Relaxed point defects in In5SnSb3Te (P1)

Each is one defect in a periodic cell, named by the atoms that it adds and removes. Nearby atoms may have rearranged, and its site needn't be the most stable one. Unless it was free, the lattice is the bulk crystal's, which may come from another functional.

One interstitial Te atom (In25Sb15Sn5Te6, charge -1, atomic moments summing to 0.6 μB), relaxed in r2SCAN+rVV10:
51
Lattice="-6.5504 -7.3141 7.314 -9.8226 7.3315 -0.0043 -6.5497 -7.3588 -7.3199" pbc="T T T"
Sb -11.323 -2.597 -6.571
In -9.788 -4.741 -5.669
Sn -14.647 0.687 -5.36
Sn -11.478 -6.836 -5.109
In -13.036 -1.486 -4.614
In -9.829 -8.94 -4.366
Sb -14.697 -3.637 -3.787
Sb -8.106 -3.6 -3.718
In -6.482 -5.853 -3.228
In -13.17 -5.92 -3.104
In -9.938 1.444 -3.034
Sb -14.742 -8.142 -2.316
Sb -8.195 -7.888 -2.294
Sb -11.55 -0.76 -2.317
Sb -5.052 -0.689 -2.235
In -13.018 -10.233 -1.581
In -9.806 -2.857 -1.598
In -16.157 -2.611 -1.632
In -3.343 -2.806 -1.5
Te -18.56 -3.868 -1.011
Te -18.723 -6.951 -0.844
Te -11.538 -5.064 -0.835
Te -4.959 -5.104 -0.811
Te -8.2 2.278 -0.83
In -16.19 -7.703 0.041
In -9.857 -7.344 -0.039
In -13.002 0.037 -0.035
In -6.576 0.022 0.033
Sb -8.219 -2.2 0.625
Sb -11.671 -9.373 0.74
Sb -14.714 -2.089 0.666
Sb -11.516 5.165 0.676
In -9.901 2.981 1.441
In -6.64 -4.367 1.483
In -13.184 -4.314 1.469
In -19.888 -4.233 1.497
Sn -8.272 -6.53 2.08
Sn -14.873 -6.408 2.099
Sn -11.384 0.741 2.072
In -16.725 -1.561 2.599
In -9.855 -1.454 2.807
In -13.301 -8.538 2.867
Sb -4.873 -3.818 3.606
Sb -18.187 -3.703 3.641
Sb -11.464 -3.623 3.605
In -13.368 1.027 3.971
In -9.903 -5.905 4.246
Sb -15.152 -1.003 4.821
In -13.002 -2.602 5.761
Te -8.21 -5.105 6.51
In -16.335 -0.049 7.202

One interstitial Sb atom (In25Sb16Sn5Te5, charge +1), relaxed in r2SCAN+rVV10:
51
Lattice="-6.5504 -7.3141 7.314 -9.8226 7.3315 -0.0043 -6.5497 -7.3588 -7.3199" pbc="T T T"
Sb -11.571 -2.632 -6.663
In -9.871 -4.711 -5.802
Sn -14.691 0.786 -5.289
Sn -11.638 -6.736 -5.099
In -13.098 -1.381 -4.59
In -9.949 -8.828 -4.437
Sb -8.193 -3.629 -3.827
Sb -14.764 -3.529 -3.752
In -6.519 -5.793 -3.174
In -13.306 -5.838 -3.043
In -10.049 1.442 -3.03
Sb -14.75 -8.233 -2.39
Sb -8.3 -7.813 -2.368
Sb -11.613 -0.753 -2.273
Sb -5.119 -0.691 -2.332
In -9.867 -2.882 -1.701
In -16.305 -2.461 -1.654
In -13.073 -10.356 -1.555
In -3.361 -2.767 -1.568
Sb -17.452 -8.2 -1.473
Te -18.292 -4.408 -0.918
Te -11.548 -5.084 -0.836
Te -4.939 -5.082 -0.825
Te -8.457 2.066 -0.713
In -9.804 -7.313 -0.037
In -6.582 -0.062 -0.012
In -13.059 0.041 0.044
In -9.833 7.277 0.015
In -16.538 -6.316 0.275
Sb -8.19 -2.316 0.463
Sb -11.593 -9.402 0.627
Sb -14.776 -2.09 0.657
Sb -11.593 5.183 0.667
In -6.639 -4.435 1.461
In -19.84 -4.195 1.537
In -13.127 -4.225 1.456
In -10.038 3.017 1.577
Sn -8.204 -6.608 2.112
Sn -11.424 0.714 2.186
Sn -14.714 -6.317 2.305
In -9.758 -1.493 2.611
In -13.299 -8.661 2.727
In -16.418 -1.402 2.86
Sb -4.905 -3.751 3.585
Sb -18.068 -3.561 3.631
Sb -11.444 -3.601 3.601
In -9.956 -5.931 4.139
In -13.143 1.321 4.296
Sb -14.814 -0.83 5.124
In -13.285 -3.15 5.763
Te -8.283 -5.19 6.454

One interstitial Sb atom (In25Sb16Sn5Te5, charge +3), relaxed in r2SCAN+rVV10:
51
Lattice="-6.5504 -7.3141 7.314 -9.8226 7.3315 -0.0043 -6.5497 -7.3588 -7.3199" pbc="T T T"
In -9.956 -4.36 -5.842
Sn -14.746 0.701 -5.272
Sn -11.497 -6.559 -5.201
In -9.937 -8.77 -4.583
In -13.219 -1.502 -4.618
Sb -8.169 -3.612 -3.79
Sb -14.753 -3.662 -3.683
In -6.641 -5.902 -3.21
In -13.162 -5.921 -3.088
In -9.842 1.417 -3.101
Sb -11.485 -0.806 -2.494
Sb -8.331 -7.996 -2.377
Sb -14.874 -8.008 -2.293
Sb -5.046 -0.74 -2.261
In -13.148 -10.123 -1.615
In -9.815 -2.894 -1.644
In -16.358 -2.653 -1.602
In -3.435 -2.896 -1.447
Te -5.076 -5.221 -0.777
Te -11.508 -5.078 -0.819
Te -8.312 2.324 -0.805
Te -17.895 -4.951 -0.657
In -12.883 -0.125 -0.213
In -9.789 -7.338 -0.083
In -16.362 -7.385 0.02
In -6.543 0.131 -0.032
In -0.101 0.058 -0.009
Sb -18.098 -9.527 0.555
Sb -11.524 -9.443 0.597
Sb -8.382 -1.935 0.571
Sb -11.524 5.153 0.613
Sb -14.819 -2.131 0.757
In -19.871 -4.351 1.387
In -6.91 -4.124 1.431
In -13.158 -4.373 1.479
In -9.97 3.001 1.527
Sn -8.223 -6.563 2.119
Sn -14.748 -6.543 2.092
Sn -11.567 0.786 2.143
Sb -14.896 0.63 2.177
In -13.152 -8.7 2.793
In -9.977 -1.402 2.869
In -16.783 -1.695 2.981
Sb -4.97 -3.649 3.549
Sb -11.427 -3.704 3.573
Sb -18.301 -3.877 3.697
In -9.87 -5.955 4.313
In -12.957 1.627 4.484
Sb -14.831 -0.593 5.001
In -13.12 -2.827 5.638
Te -8.265 -5.004 6.511

One interstitial Sb atom (In25Sb16Sn5Te5, charge -1), loosely relaxed in r2SCAN+rVV10:
51
Lattice="-6.5504 -7.3141 7.314 -9.8226 7.3315 -0.0043 -6.5497 -7.3588 -7.3199" pbc="T T T"
In -6.592 -7.281 -7.265
In -10.047 -4.252 -5.923
Sn -11.785 -6.378 -5.4
Sn -14.755 0.743 -5.154
In -13.277 -1.557 -4.601
In -10.152 -8.468 -4.454
Sb -8.256 -3.666 -3.787
Sb -14.934 -3.528 -3.443
In -9.973 1.164 -3.345
In -6.647 -5.9 -3.081
In -13.33 -5.835 -3.144
Sb -11.689 -0.892 -2.393
Sb -4.945 -0.788 -2.396
Sb -14.846 -8.065 -2.317
Sb -8.365 -7.984 -2.26
In -13.11 -10.18 -1.619
In -9.841 -2.884 -1.582
In -3.218 -2.859 -1.573
In -16.44 -2.633 -1.296
Te -11.583 -5.114 -0.88
Te -4.961 -5.091 -0.81
Te -18.07 -4.989 -0.797
Te -8.917 0.866 -0.77
In -16.29 -7.18 -0.059
In -6.485 -0.521 -0.094
In -9.876 -7.315 0.008
In -12.991 0.044 -0.036
Sb -7.467 3.012 0.247
Sb -18.035 -9.292 0.524
Sb -11.505 -9.551 0.607
Sb -8.203 -2.583 0.709
Sb -1.878 -1.952 0.726
Sb -14.743 -2.023 0.824
In -13.163 -4.28 1.444
In -19.741 -4.372 1.522
In -6.569 -4.668 1.614
In -9.951 3.387 1.583
Sn -14.628 -6.54 2.02
Sn -11.293 0.962 1.984
Sn -8.301 -6.72 2.208
In -13.187 -8.798 2.748
In -9.812 -1.32 2.69
In -16.452 -1.438 2.998
Sb -11.46 -3.48 3.533
Sb -17.949 -3.739 3.637
Sb -4.873 -3.553 3.573
In -13.046 1.543 4.108
In -9.97 -5.791 4.228
Sb -14.841 -0.424 5.068
In -13.165 -2.586 5.588
Te -8.295 -5.005 6.494

One interstitial Sb atom (In25Sb16Sn5Te5, charge -3), loosely relaxed in r2SCAN+rVV10:
51
Lattice="-6.5504 -7.3141 7.314 -9.8226 7.3315 -0.0043 -6.5497 -7.3588 -7.3199" pbc="T T T"
In -9.997 -4.34 -5.87
Sn -11.582 -6.562 -5.287
Sn -14.817 0.73 -5.208
In -13.229 -1.489 -4.582
In -10.036 -8.686 -4.377
Sb -8.214 -3.668 -3.745
Sb -14.861 -3.622 -3.706
In -13.251 -5.916 -3.169
In -6.683 -5.96 -3.09
In -9.915 1.229 -2.925
Sb -4.294 -1.104 -2.572
Sb -14.955 -7.954 -2.278
Sb -11.7 -0.861 -2.271
Sb -8.341 -8.063 -2.185
In -13.194 -10.084 -1.703
In -9.814 -2.846 -1.562
In -3.249 -3.376 -1.525
In -16.41 -2.823 -1.487
Te -11.569 -5.065 -0.859
Te -18.064 -5.128 -0.769
Te -5.081 -5.383 -0.703
In -5.917 -0.264 -0.424
Te -8.949 1.738 -0.294
In -0.153 0.078 0.017
In -9.893 -7.312 0.075
In -13.089 -0.193 0.137
In -16.021 -7.12 0.321
Sb -7.933 -2.089 0.423
Sb -11.571 -9.545 0.553
Sb -17.927 -9.306 0.636
Sb -1.966 -1.976 0.628
Sb -14.901 -2.259 0.812
In -19.797 -4.378 1.454
In -6.806 -4.437 1.526
In -12.977 -4.21 1.641
In -10.253 3.337 1.608
Sn -11.657 1.047 2.211
Sn -8.432 -6.543 2.32
In -9.439 -0.639 2.324
Sn -14.313 -6.473 2.631
In -12.941 -8.9 2.959
In -16.624 -1.415 2.96
Sb -11.052 -2.827 3.204
Sb -17.961 -3.866 3.569
Sb -4.971 -3.67 3.571
In -10.233 -5.421 4.186
In -13.329 1.335 4.396
Sb -12.93 -5.373 5.222
Sb -14.939 -0.832 5.177
In -12.713 -2.591 5.532
Te -8.311 -4.953 6.443

One interstitial Sb atom (In25Sb16Sn5Te5, charge +2, atomic moments summing to 0.5 μB), loosely relaxed in r2SCAN+rVV10:
51
Lattice="-6.5504 -7.3141 7.314 -9.8226 7.3315 -0.0043 -6.5497 -7.3588 -7.3199" pbc="T T T"
In -9.964 -4.328 -5.861
Sn -14.763 0.711 -5.265
Sn -11.478 -6.544 -5.23
In -13.207 -1.481 -4.613
In -9.894 -8.7 -4.534
Sb -14.732 -3.699 -3.795
Sb -8.187 -3.648 -3.771
In -6.621 -5.912 -3.162
In -13.158 -5.94 -3.124
In -9.882 1.385 -3.127
Sb -11.565 -0.775 -2.422
Sb -8.243 -8.057 -2.336
Sb -14.894 -7.996 -2.304
Sb -5.031 -0.729 -2.247
In -9.849 -2.864 -1.659
In -16.31 -2.81 -1.667
In -13.129 -10.048 -1.573
In -3.412 -2.878 -1.438
Te -11.464 -5.132 -0.861
Te -8.312 2.297 -0.855
Te -5.081 -5.171 -0.753
Te -17.92 -4.987 -0.637
In -9.724 -7.353 -0.07
In -13.019 -0.142 -0.115
In -16.356 -7.381 0.021
In -6.553 0.115 -0.029
Sb -18.109 -9.506 0.533
Sb -11.5 -9.422 0.644
Sb -14.776 -2.296 0.627
Sb -8.406 -1.928 0.565
Sb -11.52 5.169 0.638
In -13.146 -4.473 1.405
In -19.865 -4.345 1.436
In -6.893 -4.069 1.508
In -9.977 2.963 1.456
Sn -14.741 -6.602 2.113
Sn -8.218 -6.546 2.164
Sn -11.615 0.812 2.158
Sb -14.999 0.703 2.297
In -13.156 -8.743 2.837
In -16.655 -1.748 2.792
In -10.012 -1.372 2.852
Sb -11.453 -3.701 3.526
Sb -4.953 -3.529 3.605
Sb -18.249 -3.814 3.697
In -9.882 -5.918 4.331
In -13.019 1.675 4.494
Sb -14.853 -0.588 5.001
In -13.133 -2.823 5.608
Te -8.245 -4.966 6.511
In -6.656 -7.247 7.301

One interstitial Sb atom (In25Sb16Sn5Te5, charge -2, atomic moments summing to 0.5 μB), relaxed in r2SCAN+rVV10:
51
Lattice="-6.5504 -7.3141 7.314 -9.8226 7.3315 -0.0043 -6.5497 -7.3588 -7.3199" pbc="T T T"
In -6.657 -7.265 -7.308
In -9.965 -4.306 -5.873
Sn -11.508 -6.513 -5.196
Sn -14.79 0.746 -5.212
In -13.266 -1.515 -4.615
In -9.975 -8.683 -4.416
Sb -14.829 -3.674 -3.718
Sb -8.199 -3.655 -3.746
In -13.194 -5.916 -3.092
In -6.638 -5.927 -3.09
In -10.057 1.187 -3.079
Sb -4.551 -1.063 -2.408
Sb -11.749 -0.917 -2.313
Sb -14.889 -7.969 -2.236
Sb -8.302 -8.039 -2.215
In -13.166 -10.123 -1.665
In -3.119 -3.229 -1.564
In -9.808 -2.834 -1.571
In -16.402 -2.823 -1.535
Te -4.999 -5.256 -0.754
Te -18.055 -5.104 -0.794
Te -11.527 -5.066 -0.809
Te -9.086 1.611 -0.421
In -6.064 -0.094 -0.246
In -9.837 -7.326 0.066
In -13.096 -0.132 0.061
In -16.05 -7.099 0.278
Sb -7.958 -2.111 0.455
Sb -11.553 -9.526 0.576
Sb -17.909 -9.285 0.658
Sb -14.868 -2.216 0.736
Sb -1.845 -2.017 0.653
In -19.787 -4.363 1.44
In -6.744 -4.432 1.503
In -13.023 -4.192 1.614
In -10.221 3.2 1.636
Sn -11.601 0.871 2.196
Sn -8.377 -6.53 2.293
In -9.482 -0.915 2.484
Sn -14.393 -6.436 2.56
In -13.012 -8.842 2.91
In -16.541 -1.371 2.889
Sb -11.121 -3.031 3.356
Sb -17.939 -3.777 3.502
Sb -4.947 -3.627 3.563
In -10.242 -5.653 4.235
In -13.281 1.402 4.334
Sb -14.91 -0.743 5.133
Sb -13.167 -5.279 5.296
In -12.781 -2.54 5.634
Te -8.324 -4.986 6.438

One interstitial Sn atom (In25Sb15Sn6Te5, charge -2), relaxed in r2SCAN+rVV10:
51
Lattice="-6.5504 -7.3141 7.314 -9.8226 7.3315 -0.0043 -6.5497 -7.3588 -7.3199" pbc="T T T"
In -6.642 -7.346 -7.247
In -10.003 -4.156 -5.909
Sn -11.993 -6.091 -5.538
Sn -14.771 0.723 -5.166
In -13.321 -1.614 -4.65
In -10.377 -8.246 -4.41
Sb -8.216 -3.652 -3.757
Sb -15.016 -3.537 -3.451
In -9.974 1.133 -3.303
In -6.628 -5.919 -3.057
In -13.352 -5.801 -3.113
Sb -11.736 -0.921 -2.44
Sb -4.911 -0.789 -2.436
Sb -14.815 -8.071 -2.297
Sb -8.37 -7.998 -2.29
In -13.077 -10.209 -1.635
In -9.826 -2.832 -1.572
In -3.187 -2.848 -1.559
In -16.423 -2.595 -1.268
Te -11.546 -5.12 -0.885
Te -4.939 -5.095 -0.8
Te -18.067 -4.97 -0.813
Te -8.912 0.733 -0.764
In -16.294 -7.157 -0.054
In -6.428 -0.557 -0.12
In -9.824 -7.325 0.005
In -12.965 0.022 -0.042
Sn -7.515 2.954 0.285
Sb -18.052 -9.267 0.467
Sb -11.478 -9.557 0.597
Sb -8.149 -2.611 0.72
Sb -2.017 -1.907 0.816
Sb -14.72 -2.03 0.854
In -13.131 -4.293 1.439
In -19.734 -4.399 1.52
In -10.001 3.434 1.511
In -6.532 -4.701 1.655
Sn -14.637 -6.525 2.035
Sn -11.288 0.976 1.984
Sn -8.264 -6.755 2.229
In -13.173 -8.783 2.719
In -9.755 -1.283 2.671
In -16.41 -1.458 3.052
Sb -11.4 -3.464 3.485
Sb -17.936 -3.759 3.646
Sb -4.821 -3.524 3.557
In -13.084 1.5 4.103
In -9.94 -5.776 4.219
Sb -14.795 -0.509 5.142
In -13.17 -2.772 5.558
Te -8.288 -5.007 6.51

One interstitial Sn atom (In25Sb15Sn6Te5, charge -4), loosely relaxed in r2SCAN+rVV10:
51
Lattice="-6.5504 -7.3141 7.314 -9.8226 7.3315 -0.0043 -6.5497 -7.3588 -7.3199" pbc="T T T"
In -10.157 -4.475 -5.791
Sn -14.85 1.023 -5.637
Sn -11.674 -6.684 -5.093
In -13.33 -1.213 -4.733
In -10.03 -8.904 -4.463
Sb -8.254 -3.582 -3.901
Sb -14.73 -3.566 -3.831
In -6.609 -5.867 -3.399
In -9.965 1.56 -3.198
In -13.26 -5.868 -2.982
Sb -11.617 -0.648 -2.507
Sb -11.125 -10.626 -2.408
Sb -8.263 -7.92 -2.392
Sb -14.849 -8.053 -2.207
Sb -5.192 -0.829 -2.22
In -16.404 -2.758 -1.703
In -3.372 -2.902 -1.588
In -9.738 -2.625 -1.621
Te -5.082 -5.157 -1.067
Te -18.012 -5.076 -0.905
Te -11.469 -4.956 -0.871
Te -8.311 2.205 -0.834
In -13.155 0.023 -0.246
In -9.915 7.063 -0.201
In -16.375 -7.31 0.036
In -13.51 -11.4 0.072
In -9.453 -7.051 0.099
In -6.741 -0.193 0.12
Sb -11.419 -9.05 0.488
Sb -14.817 -2.139 0.544
Sb -18.107 -9.507 0.566
Sb -11.57 4.952 0.694
Sb -8.344 -2.435 0.841
In -19.773 -4.024 1.271
In -13.199 -4.31 1.399
In -9.962 2.804 1.518
In -5.65 -3.589 1.758
Sn -11.681 0.696 2.032
Sn -14.728 -6.523 2.13
Sn -7.788 -5.909 2.055
In -16.594 -1.187 2.614
In -13.103 -8.722 2.741
In -9.994 -1.332 2.912
Sb -18.077 -3.472 3.492
Sb -11.464 -3.705 3.564
In -9.95 -6.159 3.922
In -13.359 1.576 4.099
Sn -7.403 -3.424 4.447
Sb -14.857 -0.76 4.849
In -13.151 -2.875 5.657
Te -9.122 -6.188 6.673

One interstitial Sn atom (In25Sb15Sn6Te5, charge +1, atomic moments summing to 0.6 μB), relaxed in r2SCAN+rVV10:
51
Lattice="-6.5504 -7.3141 7.314 -9.8226 7.3315 -0.0043 -6.5497 -7.3588 -7.3199" pbc="T T T"
In -9.976 -4.397 -5.849
Sn -14.783 0.709 -5.275
Sn -11.486 -6.617 -5.195
In -13.205 -1.465 -4.618
In -9.905 -8.795 -4.496
Sb -8.2 -3.673 -3.77
Sb -14.726 -3.668 -3.739
In -6.64 -5.943 -3.17
In -13.165 -5.932 -3.104
In -9.863 1.41 -3.118
Sb -11.535 -0.768 -2.44
Sb -8.288 -8.063 -2.286
Sb -14.871 -8.031 -2.3
Sb -5.028 -0.717 -2.25
In -9.859 -2.879 -1.653
In -13.148 -10.147 -1.602
In -16.263 -2.727 -1.58
In -3.374 -2.85 -1.472
Te -11.506 -5.11 -0.83
Te -5.055 -5.124 -0.823
Te -8.3 2.312 -0.818
Te -17.714 -4.925 -0.414
In -12.902 -0.056 -0.117
In -9.779 -7.342 -0.004
In -6.56 0.096 -0.023
In -16.279 -7.431 0.066
Sb -18.081 -9.533 0.56
Sb -11.515 -9.482 0.612
Sb -8.422 -1.944 0.573
Sb -14.723 -2.147 0.698
Sb -11.523 5.168 0.654
In -13.185 -4.403 1.447
In -6.903 -4.112 1.429
In -19.84 -4.363 1.478
In -9.962 2.991 1.507
Sn -14.684 -6.608 2.154
Sn -8.201 -6.549 2.155
Sn -14.799 0.838 2.232
Sn -11.61 0.882 2.255
In -13.133 -8.787 2.835
In -16.631 -1.638 2.866
In -10.026 -1.342 2.851
Sb -4.964 -3.664 3.579
Sb -11.49 -3.643 3.57
Sb -18.197 -3.771 3.687
In -9.922 -5.896 4.251
In -12.933 1.656 4.73
Sb -14.877 -0.593 4.982
In -13.164 -2.767 5.66
Te -8.286 -5.023 6.498
In -6.629 -7.28 7.278

One interstitial Sn atom (In25Sb15Sn6Te5, charge -1, atomic moments summing to 0.5 μB), loosely relaxed in r2SCAN+rVV10:
51
Lattice="-6.5504 -7.3141 7.314 -9.8226 7.3315 -0.0043 -6.5497 -7.3588 -7.3199" pbc="T T T"
In -6.591 -7.271 -7.258
In -9.992 -4.166 -5.919
Sn -11.777 -6.266 -5.421
Sn -14.77 0.779 -5.15
In -13.311 -1.553 -4.67
In -10.144 -8.473 -4.569
Sb -8.236 -3.616 -3.759
Sb -14.918 -3.511 -3.411
In -10.002 1.183 -3.371
In -6.654 -5.871 -3.07
In -13.289 -5.815 -3.104
Sb -11.742 -0.874 -2.453
Sb -4.908 -0.759 -2.399
Sb -14.829 -8.044 -2.315
Sb -8.408 -7.95 -2.309
In -13.096 -10.162 -1.624
In -3.204 -2.86 -1.585
In -9.853 -2.8 -1.579
In -16.491 -2.597 -1.311
Te -11.545 -5.086 -0.858
Te -4.967 -5.065 -0.805
Te -18.075 -4.988 -0.827
Te -9.002 0.775 -0.814
In -16.275 -7.159 -0.055
In -6.484 -0.434 -0.133
In -13.027 0.034 -0.079
In -9.854 -7.312 0.012
Sn -7.466 2.824 0.371
Sb -18.03 -9.269 0.484
Sb -11.5 -9.534 0.607
Sb -8.183 -2.513 0.712
Sb -11.619 5.309 0.703
Sb -14.777 -2.014 0.813
In -13.174 -4.255 1.427
In -19.733 -4.362 1.495
In -6.58 -4.62 1.615
In -10.004 3.232 1.719
Sn -14.624 -6.515 2.03
Sn -11.421 0.869 2.046
Sn -8.243 -6.725 2.193
In -9.811 -1.321 2.713
In -13.165 -8.761 2.754
In -16.403 -1.424 3.046
Sb -11.442 -3.498 3.503
Sb -17.952 -3.71 3.602
Sb -4.864 -3.545 3.571
In -9.932 -5.784 4.182
In -13.142 1.478 4.161
Sb -14.785 -0.584 5.169
In -13.148 -2.841 5.639
Te -8.285 -4.997 6.478

One interstitial Sn atom (In25Sb15Sn6Te5, charge -3, atomic moments summing to 0.5 μB), loosely relaxed in r2SCAN+rVV10:
51
Lattice="-6.5504 -7.3141 7.314 -9.8226 7.3315 -0.0043 -6.5497 -7.3588 -7.3199" pbc="T T T"
In -10.143 -4.462 -5.801
Sn -14.798 0.986 -5.608
Sn -11.676 -6.659 -5.155
In -13.268 -1.234 -4.685
In -10.07 -8.885 -4.541
Sb -8.238 -3.589 -3.906
Sb -14.702 -3.565 -3.811
In -6.581 -5.863 -3.4
In -9.924 1.503 -3.177
In -13.236 -5.879 -3.017
Sb -11.296 -10.538 -2.525
Sb -8.256 -7.938 -2.475
Sb -11.593 -0.665 -2.422
Sb -5.183 -0.84 -2.312
Sb -14.871 -8.025 -2.232
In -16.388 -2.734 -1.71
In -3.364 -2.902 -1.611
In -9.708 -2.677 -1.599
Te -5.108 -5.119 -1.043
Te -17.986 -5.048 -0.883
Te -11.452 -4.979 -0.881
Te -8.293 2.241 -0.835
In -13.174 0.08 -0.201
In -9.908 7.051 -0.162
In -16.37 -7.315 0.026
In -9.429 -7.068 -0.012
In -6.705 -0.128 0.021
In -13.532 -11.457 0.169
Sb -11.314 -9.147 0.418
Sb -14.803 -2.123 0.541
Sb -18.094 -9.504 0.563
Sb -11.58 4.932 0.686
Sb -8.338 -2.285 0.851
In -19.704 -4.077 1.328
In -13.192 -4.3 1.383
In -9.932 2.82 1.536
In -5.875 -3.76 1.815
Sn -14.71 -6.522 2.102
Sn -7.851 -6.034 2.055
Sn -11.733 0.792 2.081
In -13.093 -8.748 2.635
In -16.541 -1.223 2.64
In -10.056 -1.259 2.911
Sb -11.457 -3.678 3.542
Sb -18.014 -3.507 3.526
In -9.973 -6.132 3.93
In -13.345 1.644 4.227
Sn -7.585 -3.455 4.606
Sb -14.845 -0.721 4.885
In -13.131 -2.844 5.646
Te -9.134 -6.232 6.681

In in place of one Sb atom (In26Sb14Sn5Te5, charge -1, atomic moments summing to 0.6 μB), loosely relaxed in r2SCAN+rVV10:
50
Lattice="-6.5504 -7.3141 7.314 -9.8226 7.3315 -0.0043 -6.5497 -7.3588 -7.3199" pbc="T T T"
In -9.936 -4.366 -5.816
Sn -11.476 -6.578 -5.172
Sn -14.759 0.767 -5.23
In -9.879 -8.747 -4.475
In -13.182 -1.406 -4.49
Sb -14.762 -3.622 -3.717
Sb -8.183 -3.642 -3.711
In -13.192 -5.898 -3.095
In -6.615 -5.929 -3.093
In -9.935 1.498 -3.117
Sb -14.872 -8.028 -2.276
Sb -11.53 -0.703 -2.29
Sb -8.298 -8.031 -2.23
Sb -5.059 -0.669 -2.203
In -3.323 -2.84 -1.691
In -13.143 -10.143 -1.578
In -9.858 -2.846 -1.58
In -16.377 -2.81 -1.546
Te -18.044 -5.074 -0.822
Te -11.531 -5.105 -0.805
Te -5.017 -5.075 -0.786
Te -8.258 2.29 -0.805
In -16.355 -7.317 0.036
In -13.095 0.017 -0.046
In -0.04 -0.014 -0.001
In -6.593 0.054 0.044
In -9.841 -7.352 0.06
Sb -11.502 -9.557 0.639
Sb -18.064 -9.491 0.649
Sb -8.26 -2.149 0.647
Sb -11.574 5.171 0.612
Sb -14.771 -2.13 0.662
In -19.697 -4.36 1.526
In -13.249 -4.376 1.474
In -6.691 -4.342 1.499
In -9.948 3.021 1.472
Sn -11.488 0.798 2.087
Sn -14.739 -6.603 2.178
Sn -8.18 -6.572 2.158
In -13.121 -8.751 2.825
In -9.93 -1.391 2.811
In -16.463 -1.463 2.862
In -17.993 -3.609 3.605
Sb -11.507 -3.608 3.588
Sb -4.934 -3.597 3.601
In -9.939 -5.887 4.208
In -13.148 1.487 4.216
Sb -14.83 -0.616 5.039
In -13.133 -2.765 5.745
Te -8.269 -5.044 6.5

Te in place of one Sb atom (In50Sb29Sn10Te11, charge +1), relaxed in r2SCAN+rVV10:
100
Lattice="-6.5511 -14.6709 -0.003 -3.2763 -7.2907 14.6324 -13.0968 7.3082 -7.3228" pbc="T T T"
In -16.495 -4.367 -5.834
In -13.218 2.989 -5.85
Sn -18.036 -6.58 -5.184
Sn -14.774 0.802 -5.176
In -13.247 -1.43 -4.563
In -16.444 -8.747 -4.492
Sb -14.759 -3.653 -3.701
Sb -11.513 3.722 -3.71
In -13.184 -5.924 -3.102
In -9.844 1.526 -3.145
Sb -14.857 -8.043 -2.252
Te -11.549 -0.708 -2.245
In -19.679 -10.133 -1.554
In -13.114 -10.15 -1.58
In -16.419 -2.814 -1.582
In -9.767 -2.913 -1.544
Te -8.264 -12.402 -0.807
Te -18.09 -5.074 -0.808
Te -11.554 -5.071 -0.804
Te -4.983 -5.068 -0.8
Te -14.819 2.267 -0.816
Te -8.269 2.263 -0.795
In -6.548 -14.641 0.011
In -16.378 -7.317 0.015
In -9.825 -7.326 0.017
In -3.277 -7.321 0.024
In -6.534 0.023 0.012
In -13.158 0.043 0.11
Sb -11.531 -9.49 0.65
Sb -14.811 -2.176 0.641
Sb -18.083 -9.475 0.664
Sb -4.976 -9.486 0.66
Sb -8.249 -2.129 0.678
Sb -1.703 -2.133 0.655
In -9.942 -11.672 1.483
In -16.49 -11.646 1.496
In -13.224 -4.348 1.508
In -6.674 -4.347 1.488
Sn -11.485 -13.878 2.137
Sn -14.769 -6.558 2.137
Sn -8.215 -6.552 2.133
Sn -11.447 0.798 2.156
In -19.731 -8.722 2.841
In -13.173 -8.721 2.825
In -6.631 -8.723 2.824
In -16.448 -1.385 2.829
In -3.353 -1.382 2.832
In -9.905 -1.4 2.862
Sb -14.751 -10.937 3.614
Sb -8.207 -10.942 3.595
Sb -11.488 -3.615 3.613
Sb -4.945 -3.595 3.603
In -19.743 -13.21 4.221
In -13.185 -13.211 4.224
In -6.639 -13.207 4.222
In -16.465 -5.877 4.221
In -9.905 -5.875 4.223
In -3.391 -5.871 4.231
Sb -14.846 -15.345 5.072
Sb -8.308 -15.338 5.06
Sb -18.125 -8.008 5.063
Sb -11.566 -8.014 5.05
Sb -5.045 -8.008 5.061
Sb -14.846 -0.678 5.058
In -16.406 -10.128 5.746
In -9.841 -10.131 5.738
In -13.121 -2.788 5.75
In -6.574 -2.796 5.759
Te -18.09 -12.393 6.504
Te -11.535 -12.385 6.508
Te -8.269 -5.054 6.518
Te -14.815 -5.045 6.504
In -16.385 -14.642 7.335
In -9.829 -14.635 7.337
In -13.111 -7.294 7.299
In -6.555 -7.296 7.34
Sb -11.525 -16.805 7.971
Sb -14.787 -9.472 7.966
Sb -8.246 -9.474 7.96
Sb -11.529 -2.141 7.973
In -13.233 -11.685 8.788
In -6.67 -11.657 8.81
In -9.949 -4.324 8.807
In -3.401 -4.32 8.82
Sn -14.764 -13.89 9.449
Sn -11.472 -6.57 9.41
Sn -8.215 -13.863 9.452
Sn -4.938 -6.531 9.452
In -13.173 -16.053 10.147
In -9.871 -8.713 10.144
Sb -14.762 -18.268 10.912
Sb -8.21 -18.253 10.92
Sb -11.474 -10.93 10.88
Sb -4.928 -10.917 10.914
In -9.911 -13.204 11.547
In -6.631 -5.853 11.539
Sb -11.582 -15.333 12.378
Sb -8.293 -7.99 12.377
In -9.842 -17.439 13.066
In -6.563 -10.104 13.06
